Relaxed surfaces of CuVO3 (C2/c)

Miller indices refer to the conventional cell with roughly a = 10.1 Å, b = 8.4 Å, c = 5.8 Å, beta = 110.5°. A slab's termination, or an adsorbate's site, needn't be the most stable one. Unless it was free, the lattice is the bulk crystal's, which may come from another functional.

A (110) slab with CO added as an adsorbate (CCu8O25V8), relaxed in r2SCAN+U with the first 10 atoms held:
42
Lattice="5.985 0 0 1.6122 6.3619 0 0 0 27.072" pbc="T T F"
O 0.56 0.303 6.08
O 1.081 3.018 6.327
Cu 1.589 4.841 6.451
V 0.675 1.592 7.112
O 5.216 5.556 7.464
O 4.958 1.808 7.843
Cu 4.882 3.761 7.9
O 2.013 5.23 8.342
V 3.655 0.58 8.401
O 1.996 1.352 8.391
O 3.898 3.858 9.832
V 2.274 4.695 9.868
O 3.969 0.165 9.959
O 0.913 3.511 10.29
Cu 1.225 1.552 10.473
O 2.462 6.053 10.863
V 5.225 3.65 11.042
O 4.975 2.225 11.838
Cu 4.197 0.458 11.939
O 5.174 4.912 12.175
O 2.149 1.422 12.447
Cu 3.239 5.843 12.777
O 2.249 4.132 12.88
V 2.085 2.635 13.622
O 4.984 0.232 13.906
Cu 6.442 4.688 13.89
O 6.42 2.736 14.43
O 3.459 2.467 14.716
O 3.679 5.929 14.712
V 5.032 1.633 14.86
V 3.618 5.437 16.284
O 5.169 1.181 16.429
O 2.063 4.547 16.531
O 5.095 4.454 16.686
O 1.968 0.402 17.27
V 6.631 4.415 17.598
Cu 4.684 1.231 18.287
Cu 2.403 1.943 18.264
O 0.753 2.915 18.396
O 6.645 5.699 18.643
C 3.804 2.512 19.345
O 4.071 3.222 20.212

A (110) slab with CO added as an adsorbate (CCu8O25V8), relaxed in r2SCAN+U with the first 10 atoms held:
42
Lattice="5.985 0 0 1.6122 6.3619 0 0 0 27.072" pbc="T T F"
O 0.56 0.303 6.08
O 1.081 3.018 6.327
Cu 1.589 4.841 6.451
V 0.675 1.592 7.112
O 5.216 5.556 7.464
O 4.958 1.808 7.843
Cu 4.882 3.761 7.9
O 2.013 5.23 8.342
V 3.655 0.58 8.401
O 1.996 1.352 8.391
O 3.904 3.901 9.847
V 2.268 4.714 9.874
O 3.959 0.172 9.963
O 6.873 3.537 10.27
Cu 1.16 1.591 10.426
O 2.432 6.111 10.825
V 5.224 3.689 11.069
O 4.979 2.248 11.84
Cu 4.172 0.484 11.948
O 5.222 4.931 12.222
O 2.181 1.382 12.494
O 2.391 4.061 12.651
Cu 3.151 5.863 12.719
V 2.134 2.696 13.549
O 4.902 0.34 13.937
Cu 6.191 4.828 14.177
O 6.452 2.871 14.302
O 3.274 5.931 14.672
V 5.073 1.761 14.843
O 3.439 2.557 14.791
O 5.306 4.887 16.187
V 3.647 5.611 16.235
O 5.381 1.388 16.404
Cu 2.38 2.54 16.859
O 2.326 4.449 16.915
O 2.156 0.719 17.035
V 6.547 4.717 17.528
Cu 6.075 1.393 18.39
O 6.063 3.395 18.39
O 6.532 6.048 18.475
C 1.205 1.025 19.805
O 1.847 0.846 20.72

A (110) slab with H2O added as an adsorbate (Cu8H2O25V8), relaxed in r2SCAN+U with the first 10 atoms held:
43
Lattice="5.985 0 0 1.6122 6.3619 0 0 0 27.072" pbc="T T F"
O 0.56 0.303 6.08
O 1.081 3.018 6.327
Cu 1.589 4.841 6.451
V 0.675 1.592 7.112
O 5.216 5.556 7.464
O 4.958 1.808 7.843
Cu 4.882 3.761 7.9
O 2.013 5.23 8.342
V 3.655 0.58 8.401
O 1.996 1.352 8.391
O 3.903 3.89 9.843
V 2.266 4.706 9.873
O 3.971 0.182 9.961
O 6.874 3.517 10.279
Cu 1.166 1.576 10.452
O 2.444 6.092 10.832
V 5.219 3.675 11.065
O 4.939 2.266 11.89
Cu 4.21 0.482 11.953
O 5.236 4.949 12.181
O 2.13 1.384 12.509
O 2.407 4.079 12.684
Cu 3.254 5.838 12.76
V 2.11 2.702 13.558
O 4.988 0.31 13.971
Cu 6.34 4.815 14.101
O 6.441 2.9 14.343
O 3.622 5.781 14.724
V 5.061 1.768 14.846
O 3.4 2.513 14.798
V 3.81 5.518 16.333
O 5.288 1.435 16.419
O 5.448 4.811 16.565
Cu 2.444 2.457 16.823
O 2.454 4.389 16.928
O 2.142 0.636 17.125
V 6.799 4.636 17.752
Cu 5.681 1.539 18.43
O 6.487 3.258 18.66
O 6.923 6.02 18.656
H 3.029 1.244 18.922
O 3.58 2.028 19.066
H 3.15 2.544 19.756
